Relaxed structures: Im-3m Fe(110) on Fm-3m CaO(100)

6 cells of Fe(110) on 3 of CaO(100), with [1-1-1] along [001]; the film is strained by +2.8% and −3.1% in the plane and +0.1% along its normal. The learned potential PET-MAD placed the film on the substrate, for up to three pairs of terminations. DFT then relaxed up to 6 Å on each side of the interface, with the rest of the substrate held and the rest of the film rigid, and the same atoms of each slab alone.

The interface (Ca24Fe36O24), relaxed in r2SCAN+rVV10:
84
Lattice="3.3892 3.3892 0 -6.7783 3.3892 0 0 0 43.2" pbc="T T F"
Ca -1.694 1.692 6.726
Ca -5.083 5.081 6.726
Ca -1.694 5.081 6.726
O -3.39 3.386 6.757
O -0.001 3.386 6.757
O -3.39 6.775 6.757
O -1.695 1.694 9.102
O 1.694 1.694 9.102
Ca -3.389 3.388 9.092
Ca 0.001 3.388 9.092
O -1.695 5.084 9.102
Ca -3.389 6.777 9.092
O 0 0 11.484
Ca -1.695 1.695 11.484
Ca 1.695 1.695 11.484
O -3.389 3.389 11.484
O 0 3.389 11.484
Ca -1.695 5.084 11.484
Ca 0 0 13.88
O -1.695 1.695 13.88
O 1.695 1.695 13.88
Ca -3.389 3.389 13.88
Ca 0 3.389 13.88
O -1.695 5.084 13.88
O 0 0 16.277
Ca -1.695 1.695 16.277
Ca 1.695 1.695 16.277
O -3.389 3.389 16.277
O 0 3.389 16.277
Ca -1.695 5.084 16.277
Ca 0 0 18.673
O -1.695 1.695 18.673
O 1.695 1.695 18.673
Ca -3.389 3.389 18.673
Ca 0 3.389 18.673
O -1.695 5.084 18.673
O 0 0 21.038
Ca 1.695 1.694 21.022
Ca -1.703 1.696 21.077
O -3.367 3.373 21.079
O -0.022 3.404 21.08
Ca -1.686 5.082 21.078
O -5.083 5.083 23.246
Ca -3.388 6.776 23.41
Ca 0.046 3.318 23.493
Ca -3.434 3.458 23.491
O -1.674 5.1 23.549
O -1.713 1.676 23.551
Fe -1.719 1.589 25.594
Fe -1.671 5.185 25.599
Fe 2.517 2.551 26.215
Fe -5.914 4.213 26.217
Fe -0.098 3.291 26.375
Fe -3.293 3.483 26.374
Fe -0.617 1.132 28.12
Fe -0.007 5.075 28.11
Fe -2.789 5.622 28.124
Fe -1.7 3.378 28.169
Fe 1.153 2.783 28.254
Fe -4.557 3.97 28.25
Fe 0.822 0.839 30.216
Fe -1.985 1.398 30.193
Fe -0.301 3.099 30.206
Fe -3.104 3.651 30.206
Fe -1.42 5.353 30.193
Fe -4.227 5.911 30.217
Fe -0.573 1.114 32.212
Fe 1.121 2.809 32.212
Fe -1.703 3.374 32.212
Fe -4.527 3.939 32.212
Fe -0.008 5.068 32.212
Fe -2.833 5.633 32.212
Fe -1.985 1.397 34.234
Fe -0.291 3.091 34.234
Fe -3.115 3.656 34.234
Fe -5.939 4.221 34.234
Fe -1.42 5.351 34.234
Fe -4.245 5.916 34.234
Fe -0.573 1.114 36.255
Fe 1.121 2.809 36.255
Fe -1.703 3.374 36.255
Fe -4.527 3.939 36.255
Fe -0.008 5.068 36.255
Fe -2.833 5.633 36.255

The strained slab of Im-3m Fe(110) alone (Fe36), relaxed in r2SCAN+rVV10:
36
Lattice="3.3892 3.3892 0 -6.7783 3.3892 0 0 0 24" pbc="T T F"
Fe 0.918 0.921 6.969
Fe -1.906 1.485 6.969
Fe 2.613 2.615 6.969
Fe -0.212 3.18 6.969
Fe -3.036 3.745 6.969
Fe -1.341 5.439 6.969
Fe -0.494 1.203 8.966
Fe -3.318 1.768 8.966
Fe 1.201 2.898 8.966
Fe -1.624 3.462 8.966
Fe -4.448 4.027 8.966
Fe -2.754 5.722 8.966
Fe 0.918 0.921 10.99
Fe -1.906 1.486 10.99
Fe 2.613 2.615 10.99
Fe -0.212 3.18 10.99
Fe -3.036 3.745 10.99
Fe -1.341 5.44 10.99
Fe -0.494 1.203 13.011
Fe -3.318 1.768 13.011
Fe 1.2 2.898 13.011
Fe -1.624 3.463 13.011
Fe -4.448 4.027 13.011
Fe -2.754 5.722 13.011
Fe 0.918 0.921 15.032
Fe -1.906 1.486 15.032
Fe 2.613 2.615 15.032
Fe -0.212 3.18 15.032
Fe -3.036 3.745 15.032
Fe -1.341 5.44 15.032
Fe -0.494 1.203 17.054
Fe -3.318 1.768 17.054
Fe 1.2 2.898 17.054
Fe -1.624 3.463 17.054
Fe -4.448 4.027 17.054
Fe -2.754 5.722 17.054
